Relaxed surfaces of BaCuGe (P213)

Miller indices refer to the conventional cell with roughly a = 6.6 Å. A slab's termination, or an adsorbate's site, needn't be the most stable one. Unless it was free, the lattice is the bulk crystal's, which may come from another functional.

A (201) slab (16 Ba, 16 Cu and 16 Ge atoms), relaxed in r2SCAN+rVV10:
48
Lattice="6.6716 0 0 0 14.9181 0 0 0 27.1415" pbc="T T F"
Cu 2.772 3.503 8.594
Ge 4.087 5.414 8.584
Cu 4.317 14.863 8.61
Ba 4.094 8.72 8.72
Ba 2.362 12.442 8.653
Ge 2.45 1.219 8.942
Ba 5.951 2.563 9.064
Ba 0.829 6.311 9.32
Ge 6.07 13.572 9.335
Ge 0.646 9.661 9.517
Cu 5.714 11.364 10.024
Cu 0.933 0.11 10.401
Cu 4.305 5.928 10.89
Cu 2.329 9.447 11.204
Ge 3.931 11.198 11.602
Ba 2.509 3.38 11.69
Ba 4.117 14.607 11.839
Ge 6.053 4.703 11.968
Ge 2.686 7.228 12.038
Ba 5.832 8.564 12.405
Ba 0.828 12.284 12.505
Ge 0.617 0.796 12.637
Cu 5.677 2.526 12.866
Cu 0.95 6.07 13.224
Cu 4.286 11.832 13.917
Cu 2.341 0.457 14.276
Ge 3.953 2.188 14.505
Ba 4.164 5.618 14.637
Ba 2.496 9.338 14.736
Ge 6.021 10.674 15.103
Ge 2.718 13.199 15.174
Ba 0.781 3.295 15.303
Ge 0.596 6.704 15.54
Ba 5.845 14.522 15.451
Cu 5.665 8.454 15.938
Cu 0.97 11.974 16.251
Cu 4.269 2.873 16.741
Cu 2.378 6.538 17.118
Ge 3.982 8.241 17.625
Ge 2.734 4.33 17.807
Ba 4.165 11.59 17.822
Ba 2.615 0.42 18.077
Ge 5.786 1.765 18.2
Ba 0.758 9.182 18.422
Cu 0.982 3.038 18.532
Ba 5.698 5.46 18.489
Cu 6.108 14.399 18.547
Ge 0.751 12.488 18.558

A (110) slab (12 Ba, 12 Cu and 12 Ge atoms), relaxed in r2SCAN+rVV10:
36
Lattice="6.6716 0 0 0 9.4351 0 0 0 29.9288" pbc="T T F"
Ba 0.818 0.143 8.045
Ba 2.624 5.669 8.94
Ge 0.586 3.157 9.207
Cu 4.35 8.395 9.376
Ge 6.162 6.979 9.774
Cu 5.676 4.668 10.057
Cu 2.387 2.35 10.501
Ge 2.698 9.423 10.635
Ba 5.768 1.19 11.399
Cu 0.971 7.946 11.399
Ge 3.92 3.889 11.476
Ba 0.818 4.703 12.583
Ba 4.173 7.06 12.616
Ba 2.477 1.162 13.764
Cu 4.317 3.773 13.826
Ge 0.587 7.886 13.768
Ge 6.051 2.34 14.619
Cu 5.667 9.413 14.711
Cu 2.331 7.099 15.218
Ge 2.715 4.737 15.31
Cu 0.981 3.303 16.103
Ba 5.813 5.914 16.165
Ge 3.923 8.626 16.161
Ba 0.837 0.016 17.313
Ba 4.154 2.373 17.346
Ge 0.584 3.187 18.453
Ba 2.432 5.887 18.529
Cu 4.307 8.565 18.53
Ge 6.034 7.088 19.294
Cu 5.723 4.726 19.428
Cu 2.34 2.408 19.871
Ge 2.826 0.097 20.155
Cu 1.014 8.116 20.553
Ge 3.922 3.919 20.722
Ba 5.96 1.408 20.989
Ba 4.153 6.933 21.884

A (100) slab (8 Ba, 8 Cu and 8 Ge atoms), relaxed in r2SCAN+rVV10:
24
Lattice="6.6716 0 0 0 6.6716 0 0 0 27.8172" pbc="T T F"
Ba 4.004 2.713 7.861
Ge 0.757 3.835 8.248
Cu 5.677 5.301 8.362
Ge 3.863 6.169 9.502
Ba 0.826 0.811 9.652
Cu 2.325 4.381 9.973
Cu 4.287 1.081 11.222
Ba 5.822 4.118 11.452
Ge 2.703 2.781 11.708
Ge 6.027 0.611 12.79
Ba 2.497 5.9 13.043
Cu 0.969 2.319 13.294
Cu 5.702 5.655 14.523
Ba 4.174 2.564 14.774
Ge 0.645 3.946 15.027
Ge 3.969 6.116 16.11
Ba 0.85 0.782 16.365
Cu 2.385 4.417 16.595
Cu 4.346 1.045 17.844
Ba 5.845 4.146 18.165
Ge 2.808 2.833 18.315
Cu 0.995 1.966 19.456
Ge 5.914 0.5 19.569
Ba 2.667 6.049 19.956

A (210) slab (16 Ba, 16 Cu and 16 Ge atoms), relaxed in r2SCAN+rVV10 with the first 19 atoms held:
48
Lattice="6.6716 0 0 0 14.9181 0 0 0 27.2926" pbc="T T F"
Cu 2.331 9.993 11.528
Cu 5.667 12.384 11.815
Ba 4.178 4.852 12.033
Ba 5.829 8.589 12.048
Cu 4.341 1.348 12.121
Ge 6.085 14.656 12.459
Ge 3.923 11.147 12.9
Ge 0.587 5.263 13.425
Ge 2.749 1.754 13.867
Cu 1.005 0.144 14.205
Ba 2.493 7.821 14.278
Ba 0.842 11.558 14.293
Cu 2.331 4.026 14.511
Cu 5.667 6.417 14.798
Ba 5.829 2.622 15.031
Ba 4.178 13.803 15.016
Cu 4.341 10.299 15.104
Ge 6.085 8.688 15.442
Ge 3.923 5.18 15.884
Ge 2.682 13.606 7.776
Ba 2.638 4.7 8.159
Ba 0.937 8.587 8.333
Cu 1.17 12.066 8.5
Cu 2.607 0.788 8.685
Ba 5.902 14.726 8.672
Cu 5.489 3.617 9.066
Ba 4.154 10.878 9.082
Ge 6.283 5.78 9.236
Cu 4.443 7.232 9.339
Ge 3.843 2.261 9.981
Ge 0.511 11.123 10.475
Ge 2.771 7.74 10.87
Cu 1.028 6.113 11.191
Ba 0.808 2.622 11.305
Ba 2.488 13.786 11.349
Ge 0.682 14.256 16.4
Cu 2.421 10.529 16.725
Ba 0.874 5.529 17.338
Ge 0.952 8.82 17.349
Cu 2.459 13.033 17.27
Ge 4.296 11.401 17.701
Cu 5.884 0.52 17.782
Ba 2.619 1.716 17.821
Cu 4.545 4.346 17.897
Ba 4.253 8.08 18.05
Ge 6.047 2.745 18.466
Ge 4.42 13.732 18.472
Ba 0.466 11.85 19.035
